Relaxed surfaces of CdBeO2 (I-42d)

Miller indices refer to the conventional cell with roughly a = 4.7 Å, c = 7.8 Å. A slab's termination, or an adsorbate's site, needn't be the most stable one. Unless it was free, the lattice is the bulk crystal's, which may come from another functional.

A (102) slab (10 Be, 10 Cd and 20 O atoms), relaxed in r2SCAN:
40
Lattice="4.648 0 0 0 12.0504 0 0 0 20.8844" pbc="T T F"
O 3.666 1.831 7.3
O 3.101 10.46 7.414
Cd 4.52 8.895 7.474
Cd 4.562 12.002 7.453
O 4.064 4.456 7.639
O 3.496 7.073 7.797
Be 4.464 3.002 7.869
Be 4.478 5.906 7.875
O 1.128 6.134 8.729
Cd 2.306 4.324 8.887
Be 2.317 7.255 8.903
O 1.617 8.756 8.852
Be 2.36 10.238 8.879
Cd 2.361 1.208 8.955
O 0.81 2.743 9.073
O 1.19 11.407 9.131
O 3.485 10.333 10.136
Cd 4.646 8.46 10.321
O 4.009 0.933 10.442
O 3.005 6.959 10.442
Be 0.033 11.474 10.359
Be 0.033 2.443 10.525
Cd 4.646 5.457 10.563
O 3.485 3.584 10.748
O 1.19 2.51 11.753
O 0.81 11.174 11.812
Cd 2.361 0.658 11.929
Be 2.36 3.679 12.005
O 1.617 5.161 12.033
Be 2.317 6.662 11.982
Cd 2.306 9.593 11.997
O 1.128 7.783 12.156
Be 4.478 8.011 13.01
Be 4.464 10.915 13.015
O 3.496 6.844 13.087
O 4.064 9.461 13.245
Cd 4.562 1.915 13.432
Cd 4.52 5.022 13.41
O 3.101 3.457 13.471
O 3.666 0.035 13.585

A (102) slab with H added as an adsorbate (20 Be, 20 Cd, 1 H and 40 O atoms), relaxed in r2SCAN with the first 46 atoms held:
81
Lattice="9.2961 0 0 0 12.0504 0 0 0 20.8844" pbc="T T F"
O 3.666 1.831 6.05
O 8.314 1.831 6.05
Cd 4.52 8.895 6.224
Cd 9.168 8.895 6.224
O 3.101 10.46 6.164
O 7.749 10.46 6.164
Cd 4.562 12.002 6.203
Cd 9.21 12.002 6.203
O 4.064 4.456 6.389
O 8.712 4.456 6.389
O 3.496 7.073 6.547
O 8.144 7.073 6.547
Be 4.464 3.002 6.619
Be 9.112 3.002 6.619
Be 4.478 5.906 6.625
Be 9.126 5.906 6.625
O 1.128 6.134 7.479
O 5.777 6.134 7.479
Cd 2.306 4.324 7.637
Cd 6.954 4.324 7.637
O 1.617 8.756 7.602
O 6.265 8.756 7.602
Be 2.36 10.238 7.629
Be 7.008 10.238 7.629
Cd 2.361 1.208 7.705
Cd 7.009 1.208 7.705
Be 2.317 7.255 7.653
Be 6.965 7.255 7.653
O 0.81 2.743 7.823
O 5.458 2.743 7.823
O 1.19 11.407 7.881
O 5.838 11.407 7.881
O 3.485 10.333 8.886
O 8.133 10.333 8.886
Cd 4.646 8.46 9.071
Cd 9.294 8.46 9.071
Be 0.033 11.474 9.109
Be 4.681 11.474 9.109
O 4.009 0.933 9.192
O 8.657 0.933 9.192
O 3.005 6.959 9.192
O 7.653 6.959 9.192
Be 0.033 2.443 9.275
Be 4.681 2.443 9.275
Cd 4.646 5.457 9.313
Cd 9.294 5.457 9.313
O 3.472 3.591 9.525
O 8.146 3.58 9.523
O 1.185 2.511 10.517
O 5.827 2.517 10.459
Cd 7.002 0.64 10.636
O 0.842 11.227 10.576
O 5.456 11.153 10.553
Be 2.301 3.698 10.662
Be 6.979 3.663 10.715
O 6.3 5.171 10.724
Be 2.326 6.648 10.746
Be 6.98 6.684 10.706
Cd 2.3 9.616 10.721
Cd 2.445 0.716 10.786
O 1.598 5.15 10.811
Cd 6.966 9.597 10.764
O 1.156 7.779 10.913
O 5.776 7.792 10.919
O 8.153 6.847 11.827
Be 4.468 8.028 11.768
Be 9.152 8.01 11.758
Be 4.493 10.941 11.792
Be 9.127 10.935 11.755
O 3.532 6.803 11.853
O 4.046 9.485 12.01
O 8.747 9.468 11.978
Cd 9.149 1.945 12.21
O 3.171 3.43 12.204
Cd 9.057 4.974 12.182
Cd 4.733 5.091 12.243
O 8.289 0.038 12.315
O 7.572 3.415 12.263
O 3.829 0.149 12.386
Cd 4.938 1.949 12.379
H 2.599 3.501 12.979

A (102) slab with H added as an adsorbate (20 Be, 20 Cd, 1 H and 40 O atoms), relaxed in r2SCAN with the first 46 atoms held:
81
Lattice="9.2961 0 0 0 12.0504 0 0 0 20.8844" pbc="T T F"
O 3.666 1.831 6.05
O 8.314 1.831 6.05
Cd 4.52 8.895 6.224
Cd 9.168 8.895 6.224
O 3.101 10.46 6.164
O 7.749 10.46 6.164
Cd 4.562 12.002 6.203
Cd 9.21 12.002 6.203
O 4.064 4.456 6.389
O 8.712 4.456 6.389
O 3.496 7.073 6.547
O 8.144 7.073 6.547
Be 4.464 3.002 6.619
Be 9.112 3.002 6.619
Be 4.478 5.906 6.625
Be 9.126 5.906 6.625
O 1.128 6.134 7.479
O 5.777 6.134 7.479
Cd 2.306 4.324 7.637
Cd 6.954 4.324 7.637
O 1.617 8.756 7.602
O 6.265 8.756 7.602
Be 2.36 10.238 7.629
Be 7.008 10.238 7.629
Cd 2.361 1.208 7.705
Cd 7.009 1.208 7.705
Be 2.317 7.255 7.653
Be 6.965 7.255 7.653
O 0.81 2.743 7.823
O 5.458 2.743 7.823
O 1.19 11.407 7.881
O 5.838 11.407 7.881
O 3.485 10.333 8.886
O 8.133 10.333 8.886
Cd 4.646 8.46 9.071
Cd 9.294 8.46 9.071
Be 0.033 11.474 9.109
Be 4.681 11.474 9.109
O 4.009 0.933 9.192
O 8.657 0.933 9.192
O 3.005 6.959 9.192
O 7.653 6.959 9.192
Be 0.033 2.443 9.275
Be 4.681 2.443 9.275
Cd 4.646 5.457 9.313
Cd 9.294 5.457 9.313
O 3.484 3.596 9.507
O 8.125 3.582 9.503
O 1.197 2.504 10.445
O 5.809 2.532 10.492
O 0.813 11.197 10.575
O 5.52 11.23 10.586
Cd 2.409 0.703 10.732
Cd 7.057 0.773 10.691
Be 2.334 3.687 10.726
Be 6.991 3.672 10.748
Be 2.308 6.672 10.736
Be 6.959 6.66 10.735
Cd 2.341 9.605 10.721
Cd 6.953 9.59 10.689
O 1.596 5.177 10.785
O 6.264 5.163 10.807
O 1.127 7.827 10.925
O 5.784 7.792 10.907
O 3.499 6.856 11.835
O 8.142 6.862 11.844
Be 4.487 8.022 11.76
Be 9.121 8.029 11.777
Be 9.203 10.861 11.762
Be 4.504 10.95 11.772
O 4.097 9.489 11.984
O 8.682 9.486 12.054
O 7.717 3.336 12.219
O 2.994 3.41 12.234
Cd 4.457 4.991 12.169
Cd 9.098 5.019 12.201
Cd 4.616 1.995 12.278
O 3.732 0.078 12.364
Cd 0.233 2.186 12.378
O 8.538 0.085 12.456
H 8.059 11.934 13.269

A (102) slab with H added as an adsorbate (20 Be, 20 Cd, 1 H and 40 O atoms, net moment 1 μB), relaxed in r2SCAN with the first 46 atoms held:
81
Lattice="9.2961 0 0 0 12.0504 0 0 0 20.8844" pbc="T T F"
O 3.666 1.831 6.05
O 8.314 1.831 6.05
Cd 4.52 8.895 6.224
Cd 9.168 8.895 6.224
O 3.101 10.46 6.164
O 7.749 10.46 6.164
Cd 4.562 12.002 6.203
Cd 9.21 12.002 6.203
O 4.064 4.456 6.389
O 8.712 4.456 6.389
O 3.496 7.073 6.547
O 8.144 7.073 6.547
Be 4.464 3.002 6.619
Be 9.112 3.002 6.619
Be 4.478 5.906 6.625
Be 9.126 5.906 6.625
O 1.128 6.134 7.479
O 5.777 6.134 7.479
Cd 2.306 4.324 7.637
Cd 6.954 4.324 7.637
O 1.617 8.756 7.602
O 6.265 8.756 7.602
Be 2.36 10.238 7.629
Be 7.008 10.238 7.629
Cd 2.361 1.208 7.705
Cd 7.009 1.208 7.705
Be 2.317 7.255 7.653
Be 6.965 7.255 7.653
O 0.81 2.743 7.823
O 5.458 2.743 7.823
O 1.19 11.407 7.881
O 5.838 11.407 7.881
O 3.485 10.333 8.886
O 8.133 10.333 8.886
Cd 4.646 8.46 9.071
Cd 9.294 8.46 9.071
Be 0.033 11.474 9.109
Be 4.681 11.474 9.109
O 4.009 0.933 9.192
O 8.657 0.933 9.192
O 3.005 6.959 9.192
O 7.653 6.959 9.192
Be 0.033 2.443 9.275
Be 4.681 2.443 9.275
Cd 4.646 5.457 9.313
Cd 9.294 5.457 9.313
O 3.459 3.59 9.533
O 8.146 3.589 9.523
O 5.79 2.525 10.426
Be 2.148 3.74 10.382
O 1.195 2.509 10.505
O 5.495 11.183 10.53
O 0.873 11.258 10.583
Cd 7.04 0.697 10.66
Be 6.932 3.65 10.697
O 6.278 5.185 10.733
Be 2.334 6.664 10.736
Be 6.992 6.679 10.708
Cd 2.303 9.635 10.732
O 1.636 5.143 10.795
Cd 6.979 9.627 10.763
Cd 2.505 0.758 10.857
O 1.159 7.786 10.895
O 5.795 7.819 10.945
O 8.191 6.788 11.816
O 3.528 6.89 11.84
Be 9.16 7.993 11.754
Be 4.475 8.113 11.764
Be 4.552 11.034 11.788
Be 9.146 10.96 11.758
O 8.764 9.47 11.963
O 4.065 9.576 12.008
O 7.414 3.278 12.229
O 8.34 0.091 12.312
Cd 9.011 4.878 12.309
O 4.006 0.3 12.383
Cd 9.22 2.028 12.42
Cd 4.801 5.291 12.356
Cd 5.318 2.007 12.559
O 4.546 3.689 13.698
H 3.654 3.596 14.046

A (102) slab (20 Be, 20 Cd and 40 O atoms), relaxed in r2SCAN with the first 46 atoms held:
80
Lattice="9.2961 0 0 0 12.0504 0 0 0 20.8844" pbc="T T F"
O 3.666 1.831 6.05
O 8.314 1.831 6.05
Cd 4.52 8.895 6.224
Cd 9.168 8.895 6.224
O 3.101 10.46 6.164
O 7.749 10.46 6.164
Cd 4.562 12.002 6.203
Cd 9.21 12.002 6.203
O 4.064 4.456 6.389
O 8.712 4.456 6.389
O 3.496 7.073 6.547
O 8.144 7.073 6.547
Be 4.464 3.002 6.619
Be 9.112 3.002 6.619
Be 4.478 5.906 6.625
Be 9.126 5.906 6.625
O 1.128 6.134 7.479
O 5.777 6.134 7.479
Cd 2.306 4.324 7.637
Cd 6.954 4.324 7.637
O 1.617 8.756 7.602
O 6.265 8.756 7.602
Be 2.36 10.238 7.629
Be 7.008 10.238 7.629
Cd 2.361 1.208 7.705
Cd 7.009 1.208 7.705
Be 2.317 7.255 7.653
Be 6.965 7.255 7.653
O 0.81 2.743 7.823
O 5.458 2.743 7.823
O 1.19 11.407 7.881
O 5.838 11.407 7.881
O 3.485 10.333 8.886
O 8.133 10.333 8.886
Cd 4.646 8.46 9.071
Cd 9.294 8.46 9.071
Be 0.033 11.474 9.109
Be 4.681 11.474 9.109
O 4.009 0.933 9.192
O 8.657 0.933 9.192
O 3.005 6.959 9.192
O 7.653 6.959 9.192
Be 0.033 2.443 9.275
Be 4.681 2.443 9.275
Cd 4.646 5.457 9.313
Cd 9.294 5.457 9.313
O 3.485 3.583 9.5
O 8.134 3.584 9.499
O 1.191 2.506 10.5
O 5.837 2.511 10.508
O 0.808 11.171 10.562
O 5.458 11.176 10.562
Cd 2.361 0.653 10.677
Cd 7.01 0.66 10.68
Be 2.316 6.661 10.731
Be 6.965 6.66 10.733
Cd 6.954 9.594 10.748
Be 2.356 3.676 10.754
Be 7.011 3.68 10.757
O 1.619 5.16 10.782
O 6.263 5.16 10.785
Cd 2.305 9.591 10.751
O 1.128 7.781 10.906
O 5.777 7.782 10.905
O 3.496 6.843 11.838
O 8.145 6.841 11.837
Be 4.48 8.008 11.76
Be 9.125 8.01 11.761
Be 4.466 10.91 11.764
Be 9.111 10.912 11.766
O 4.066 9.458 11.995
O 8.71 9.459 11.997
Cd 4.551 1.912 12.174
Cd 9.218 1.913 12.183
O 3.09 3.45 12.219
O 7.758 3.458 12.219
Cd 4.509 5.017 12.156
Cd 9.175 5.024 12.165
O 3.665 0.029 12.335
O 8.314 0.035 12.336

A (102) slab (20 Be, 20 Cd and 40 O atoms), relaxed in HSE06+D4 with the first 46 atoms held:
80
Lattice="9.2961 0 0 0 12.0504 0 0 0 20.8844" pbc="T T F"
O 3.666 1.831 6.05
O 8.314 1.831 6.05
Cd 4.52 8.895 6.224
Cd 9.168 8.895 6.224
O 3.101 10.46 6.164
O 7.749 10.46 6.164
Cd 4.562 12.002 6.203
Cd 9.21 12.002 6.203
O 4.064 4.456 6.389
O 8.712 4.456 6.389
O 3.496 7.073 6.547
O 8.144 7.073 6.547
Be 4.464 3.002 6.619
Be 9.112 3.002 6.619
Be 4.478 5.906 6.625
Be 9.126 5.906 6.625
O 1.128 6.134 7.479
O 5.777 6.134 7.479
Cd 2.306 4.324 7.637
Cd 6.954 4.324 7.637
O 1.617 8.756 7.602
O 6.265 8.756 7.602
Be 2.36 10.238 7.629
Be 7.008 10.238 7.629
Cd 2.361 1.208 7.705
Cd 7.009 1.208 7.705
Be 2.317 7.255 7.653
Be 6.965 7.255 7.653
O 0.81 2.743 7.823
O 5.458 2.743 7.823
O 1.19 11.407 7.881
O 5.838 11.407 7.881
O 3.485 10.333 8.886
O 8.133 10.333 8.886
Cd 4.646 8.46 9.071
Cd 9.294 8.46 9.071
Be 0.033 11.474 9.109
Be 4.681 11.474 9.109
O 4.009 0.933 9.192
O 8.657 0.933 9.192
O 3.005 6.959 9.192
O 7.653 6.959 9.192
Be 0.033 2.443 9.275
Be 4.681 2.443 9.275
Cd 4.646 5.457 9.313
Cd 9.294 5.457 9.313
O 3.489 3.59 9.485
O 8.137 3.59 9.485
O 1.197 2.507 10.492
O 5.845 2.507 10.492
O 0.817 11.167 10.54
O 5.465 11.167 10.54
Cd 2.347 0.65 10.639
Cd 6.995 0.65 10.639
Be 2.365 3.686 10.739
Be 7.013 3.686 10.739
Be 2.315 6.664 10.71
Be 6.963 6.664 10.71
Cd 2.298 9.587 10.725
Cd 6.946 9.587 10.725
O 1.61 5.164 10.769
O 6.258 5.164 10.769
O 1.125 7.785 10.885
O 5.773 7.785 10.885
Be 4.473 8.016 11.729
Be 9.121 8.016 11.729
Be 4.457 10.916 11.722
Be 9.105 10.916 11.722
O 3.494 6.853 11.814
O 8.142 6.853 11.814
O 4.058 9.464 11.95
O 8.706 9.464 11.95
Cd 4.542 1.92 12.137
Cd 9.19 1.92 12.137
Cd 4.519 5.051 12.149
Cd 9.167 5.051 12.149
O 3.127 3.479 12.19
O 7.775 3.479 12.19
O 3.666 0.04 12.276
O 8.314 0.04 12.276

A (102) slab with H added as an adsorbate (20 Be, 20 Cd, 1 H and 40 O atoms, net moment 1 μB), relaxed in HSE06+D4 with the first 46 atoms held:
81
Lattice="9.2961 0 0 0 12.0504 0 0 0 20.8844" pbc="T T F"
O 3.666 1.831 6.05
O 8.314 1.831 6.05
Cd 4.52 8.895 6.224
Cd 9.168 8.895 6.224
O 3.101 10.46 6.164
O 7.749 10.46 6.164
Cd 4.562 12.002 6.203
Cd 9.21 12.002 6.203
O 4.064 4.456 6.389
O 8.712 4.456 6.389
O 3.496 7.073 6.547
O 8.144 7.073 6.547
Be 4.464 3.002 6.619
Be 9.112 3.002 6.619
Be 4.478 5.906 6.625
Be 9.126 5.906 6.625
O 1.128 6.134 7.479
O 5.777 6.134 7.479
Cd 2.306 4.324 7.637
Cd 6.954 4.324 7.637
O 1.617 8.756 7.602
O 6.265 8.756 7.602
Be 2.36 10.238 7.629
Be 7.008 10.238 7.629
Cd 2.361 1.208 7.705
Cd 7.009 1.208 7.705
Be 2.317 7.255 7.653
Be 6.965 7.255 7.653
O 0.81 2.743 7.823
O 5.458 2.743 7.823
O 1.19 11.407 7.881
O 5.838 11.407 7.881
O 3.485 10.333 8.886
O 8.133 10.333 8.886
Cd 4.646 8.46 9.071
Cd 9.294 8.46 9.071
Be 0.033 11.474 9.109
Be 4.681 11.474 9.109
O 4.009 0.933 9.192
O 8.657 0.933 9.192
O 3.005 6.959 9.192
O 7.653 6.959 9.192
Be 0.033 2.443 9.275
Be 4.681 2.443 9.275
Cd 4.646 5.457 9.313
Cd 9.294 5.457 9.313
O 3.469 3.593 9.498
O 8.145 3.584 9.478
O 1.183 2.499 10.477
O 5.831 2.519 10.479
O 5.456 11.121 10.523
Cd 6.934 0.631 10.583
Be 2.294 3.696 10.64
O 0.859 11.241 10.562
Be 7.001 3.677 10.695
O 6.298 5.171 10.713
Be 2.342 6.642 10.725
Be 6.964 6.682 10.686
Cd 2.294 9.615 10.701
Cd 6.962 9.583 10.748
Cd 2.465 0.721 10.76
O 1.582 5.154 10.783
O 1.163 7.779 10.896
O 5.771 7.797 10.889
Be 4.462 8.011 11.733
Be 9.156 8.022 11.722
Be 9.114 10.932 11.697
O 3.559 6.766 11.811
O 8.14 6.886 11.807
Be 4.49 10.938 11.755
O 8.753 9.472 11.922
O 4.037 9.476 11.97
Cd 9.114 1.868 12.053
O 3.071 3.413 12.121
Cd 9.072 5.054 12.132
O 8.242 0.004 12.241
O 7.737 3.453 12.178
O 3.864 0.171 12.319
Cd 4.761 5.057 12.315
Cd 4.883 2.042 12.439
H 2.542 3.534 12.911

A (102) slab (12 Be, 12 Cd and 24 O atoms), relaxed in r2SCAN:
48
Lattice="4.648 0 0 0 12.0504 0 0 0 22.3632" pbc="T T F"
O 3.704 1.816 7.226
O 3.079 10.464 7.407
Cd 4.582 11.972 7.455
O 4.086 4.46 7.613
Cd 4.482 8.886 7.585
Be 4.473 2.997 7.822
Be 4.478 5.908 7.917
O 3.469 7.051 7.855
Cd 2.368 1.216 8.841
Cd 2.283 4.329 8.803
O 1.112 6.141 8.802
O 1.605 8.76 8.901
Be 2.35 10.237 8.868
O 0.809 2.724 9.022
Be 2.311 7.265 8.961
O 1.208 11.417 9.161
O 3.514 10.303 10.077
O 3.987 0.918 10.397
Be 0.016 11.456 10.385
Be 0.014 2.436 10.491
O 3.031 7.02 10.515
Cd 0.071 8.454 10.491
Cd 4.602 5.432 10.621
O 3.449 3.565 10.655
Cd 2.278 0.667 11.742
O 1.125 2.534 11.708
O 0.707 11.129 11.849
Be 2.338 3.663 11.872
Cd 2.395 9.695 11.872
O 1.663 5.181 11.966
Be 2.34 6.693 11.978
O 1.19 7.847 12.286
O 3.532 6.732 13.202
O 3.133 3.375 13.341
Be 4.635 10.885 13.402
Cd 0.044 4.883 13.523
Be 0.026 7.913 13.495
O 3.929 9.39 13.462
Cd 4.607 1.77 13.561
O 3.436 12.008 13.562
Be 2.154 0.191 14.446
Be 2.149 3.102 14.541
O 1.145 11.098 14.509
O 1.762 1.639 14.75
Cd 2.158 9.264 14.778
Cd 2.258 6.177 14.908
O 0.755 7.686 14.956
O 1.38 4.283 15.137

A (102) slab with CO added as an adsorbate (24 Be, 1 C, 24 Cd and 49 O atoms), relaxed in r2SCAN with the first 48 atoms held:
98
Lattice="9.2961 0 0 0 12.0504 0 0 0 22.3632" pbc="T T F"
O 3.704 1.816 5.976
O 8.352 1.816 5.976
O 3.079 10.464 6.157
O 7.727 10.464 6.157
Cd 4.582 11.972 6.205
Cd 9.23 11.972 6.205
Cd 4.482 8.886 6.335
Cd 9.13 8.886 6.335
O 4.086 4.46 6.363
O 8.734 4.46 6.363
Be 4.473 2.997 6.572
Be 9.121 2.997 6.572
O 3.469 7.051 6.605
O 8.117 7.051 6.605
Be 4.478 5.908 6.667
Be 9.126 5.908 6.667
Cd 2.368 1.216 7.591
Cd 7.016 1.216 7.591
Cd 2.283 4.329 7.553
Cd 6.931 4.329 7.553
O 1.112 6.141 7.552
O 5.76 6.141 7.552
Be 2.35 10.237 7.618
Be 6.998 10.237 7.618
Be 2.311 7.265 7.711
Be 6.959 7.265 7.711
O 1.605 8.76 7.651
O 6.253 8.76 7.651
O 0.809 2.724 7.772
O 5.457 2.724 7.772
O 1.208 11.417 7.911
O 5.856 11.417 7.911
O 3.514 10.303 8.827
O 8.162 10.303 8.827
O 3.987 0.918 9.147
O 8.635 0.918 9.147
Be 0.016 11.456 9.135
Be 4.664 11.456 9.135
Be 0.014 2.436 9.241
Be 4.662 2.436 9.241
Cd 0.071 8.454 9.241
Cd 4.719 8.454 9.241
O 3.031 7.02 9.265
O 7.679 7.02 9.265
O 3.449 3.565 9.405
O 8.097 3.565 9.405
Cd 4.602 5.432 9.371
Cd 9.25 5.432 9.371
O 5.769 2.509 10.437
Cd 2.294 0.681 10.499
Cd 6.928 0.659 10.51
O 1.154 2.555 10.476
Be 6.967 3.634 10.607
O 0.727 11.128 10.587
O 5.344 11.115 10.606
Be 2.374 3.709 10.652
O 1.65 5.202 10.74
O 6.313 5.159 10.698
Be 2.355 6.687 10.729
Be 6.973 6.673 10.734
Cd 2.45 9.738 10.679
Cd 7.007 9.701 10.658
O 5.816 7.83 11.008
O 1.222 7.866 11.111
O 8.19 6.727 11.874
Be 9.134 7.949 11.853
O 7.76 3.287 12.049
O 3.52 6.733 11.952
Be 0.001 10.86 12.127
O 3.212 3.53 12.17
Cd 9.22 4.857 12.237
O 8.589 9.362 12.165
Be 4.667 10.864 12.19
Cd 9.276 1.74 12.295
Cd 4.597 1.846 12.306
Be 4.721 7.871 12.273
O 3.937 9.357 12.304
O 3.499 12.007 12.314
O 8.103 11.985 12.319
Cd 4.978 5.096 12.486
Be 2.203 0.158 13.167
Be 6.814 0.162 13.209
O 1.197 11.052 13.209
Be 2.146 3.094 13.255
Be 6.863 3.074 13.329
O 5.849 11.027 13.265
O 1.816 1.614 13.429
O 6.397 1.617 13.506
Cd 2.346 5.914 13.508
O 5.507 7.432 13.619
Cd 2.148 9.226 13.61
Cd 6.774 9.183 13.723
O 1.244 4.196 13.847
O 6.306 4.341 13.989
Cd 7.326 6.19 14.213
O 0.944 7.506 14.327
C 8.981 7.641 14.728
O 8.593 8.749 15.127

A (102) slab with CO added as an adsorbate (24 Be, 1 C, 24 Cd and 49 O atoms), relaxed in r2SCAN with the first 48 atoms held:
98
Lattice="9.2961 0 0 0 12.0504 0 0 0 22.3632" pbc="T T F"
O 3.704 1.816 5.976
O 8.352 1.816 5.976
O 3.079 10.464 6.157
O 7.727 10.464 6.157
Cd 4.582 11.972 6.205
Cd 9.23 11.972 6.205
Cd 4.482 8.886 6.335
Cd 9.13 8.886 6.335
O 4.086 4.46 6.363
O 8.734 4.46 6.363
Be 4.473 2.997 6.572
Be 9.121 2.997 6.572
O 3.469 7.051 6.605
O 8.117 7.051 6.605
Be 4.478 5.908 6.667
Be 9.126 5.908 6.667
Cd 2.368 1.216 7.591
Cd 7.016 1.216 7.591
Cd 2.283 4.329 7.553
Cd 6.931 4.329 7.553
O 1.112 6.141 7.552
O 5.76 6.141 7.552
Be 2.35 10.237 7.618
Be 6.998 10.237 7.618
Be 2.311 7.265 7.711
Be 6.959 7.265 7.711
O 1.605 8.76 7.651
O 6.253 8.76 7.651
O 0.809 2.724 7.772
O 5.457 2.724 7.772
O 1.208 11.417 7.911
O 5.856 11.417 7.911
O 3.514 10.303 8.827
O 8.162 10.303 8.827
O 3.987 0.918 9.147
O 8.635 0.918 9.147
Be 0.016 11.456 9.135
Be 4.664 11.456 9.135
Be 0.014 2.436 9.241
Be 4.662 2.436 9.241
Cd 0.071 8.454 9.241
Cd 4.719 8.454 9.241
O 3.031 7.02 9.265
O 7.679 7.02 9.265
O 3.449 3.565 9.405
O 8.097 3.565 9.405
Cd 4.602 5.432 9.371
Cd 9.25 5.432 9.371
Cd 2.289 0.667 10.499
Cd 6.949 0.669 10.514
O 1.14 2.533 10.452
O 5.794 2.528 10.458
Be 2.358 3.669 10.622
Be 6.999 3.675 10.621
Cd 7.018 9.699 10.606
O 0.714 11.116 10.596
O 5.36 11.15 10.601
O 1.669 5.181 10.701
O 6.295 5.167 10.69
Be 6.972 6.665 10.709
Cd 2.404 9.696 10.671
Be 2.35 6.675 10.757
O 5.839 7.842 11.015
O 1.183 7.838 11.171
O 3.548 6.729 11.937
O 8.152 6.691 11.853
O 3.179 3.397 12.081
O 7.835 3.436 12.093
Be 9.14 7.916 12.093
Be 4.654 10.92 12.148
Be 4.701 7.902 12.22
O 3.97 9.406 12.216
O 8.54 9.391 12.198
Be 0.018 10.87 12.156
Cd 4.642 1.797 12.315
Cd 9.27 1.804 12.29
Cd 0.131 4.935 12.323
Cd 4.753 4.918 12.32
O 3.458 12.043 12.323
O 8.139 12.017 12.343
Be 2.166 0.212 13.202
Be 6.847 0.228 13.209
O 1.23 11.03 13.237
Be 2.208 3.168 13.297
Be 6.854 3.156 13.295
O 5.817 11.147 13.256
O 1.771 1.687 13.497
O 6.463 1.685 13.485
Cd 6.744 9.287 13.561
O 5.414 7.639 13.677
Cd 2.325 9.237 13.673
Cd 7.052 6.241 13.782
Cd 2.49 6.373 13.836
O 6.116 4.349 13.906
O 1.564 4.457 13.88
O 9.228 7.486 13.966
C 0.801 7.855 14.854
O 0.69 7.988 16.039

A (102) slab with CO added as an adsorbate (24 Be, 1 C, 24 Cd and 49 O atoms), relaxed in r2SCAN with the first 48 atoms held:
98
Lattice="9.2961 0 0 0 12.0504 0 0 0 22.3632" pbc="T T F"
O 3.704 1.816 5.976
O 8.352 1.816 5.976
O 3.079 10.464 6.157
O 7.727 10.464 6.157
Cd 4.582 11.972 6.205
Cd 9.23 11.972 6.205
Cd 4.482 8.886 6.335
Cd 9.13 8.886 6.335
O 4.086 4.46 6.363
O 8.734 4.46 6.363
Be 4.473 2.997 6.572
Be 9.121 2.997 6.572
O 3.469 7.051 6.605
O 8.117 7.051 6.605
Be 4.478 5.908 6.667
Be 9.126 5.908 6.667
Cd 2.368 1.216 7.591
Cd 7.016 1.216 7.591
Cd 2.283 4.329 7.553
Cd 6.931 4.329 7.553
O 1.112 6.141 7.552
O 5.76 6.141 7.552
Be 2.35 10.237 7.618
Be 6.998 10.237 7.618
Be 2.311 7.265 7.711
Be 6.959 7.265 7.711
O 1.605 8.76 7.651
O 6.253 8.76 7.651
O 0.809 2.724 7.772
O 5.457 2.724 7.772
O 1.208 11.417 7.911
O 5.856 11.417 7.911
O 3.514 10.303 8.827
O 8.162 10.303 8.827
O 3.987 0.918 9.147
O 8.635 0.918 9.147
Be 0.016 11.456 9.135
Be 4.664 11.456 9.135
Be 0.014 2.436 9.241
Be 4.662 2.436 9.241
Cd 0.071 8.454 9.241
Cd 4.719 8.454 9.241
O 3.031 7.02 9.265
O 7.679 7.02 9.265
O 3.449 3.565 9.405
O 8.097 3.565 9.405
Cd 4.602 5.432 9.371
Cd 9.25 5.432 9.371
O 5.768 2.508 10.439
Cd 2.287 0.675 10.492
Cd 6.935 0.66 10.52
O 1.155 2.555 10.474
Be 6.968 3.634 10.604
Cd 7.042 9.69 10.628
O 0.708 11.131 10.607
O 5.359 11.114 10.602
Be 2.369 3.713 10.652
O 1.643 5.204 10.749
O 6.315 5.161 10.69
Be 2.338 6.7 10.706
Be 6.991 6.679 10.736
Cd 2.423 9.726 10.653
O 5.829 7.844 11.013
O 1.21 7.875 11.071
O 3.534 6.736 11.905
O 8.167 6.731 11.884
O 7.755 3.283 12.049
Be 9.224 7.9 12.073
O 3.21 3.538 12.176
Be 4.697 7.87 12.235
O 8.569 9.367 12.222
Be 4.665 10.884 12.165
Be 9.285 10.864 12.166
Cd 9.28 1.748 12.288
Cd 4.593 1.847 12.304
Cd 9.192 4.87 12.254
O 3.951 9.367 12.265
O 3.483 12.012 12.305
O 8.098 11.999 12.349
Cd 4.982 5.076 12.465
Be 2.195 0.167 13.177
Be 6.801 0.187 13.227
O 1.194 11.052 13.247
Be 2.143 3.108 13.269
Be 6.863 3.096 13.338
O 5.827 11.056 13.27
O 1.811 1.627 13.437
Cd 2.364 5.918 13.441
O 6.382 1.642 13.524
Cd 6.722 9.163 13.547
O 5.432 7.454 13.628
Cd 2.208 9.239 13.589
O 0.706 7.565 13.693
O 1.256 4.229 13.857
O 6.331 4.385 13.98
Cd 7.277 6.291 14.183
C 9.106 7.543 14.739
O 0.048 8.162 15.741
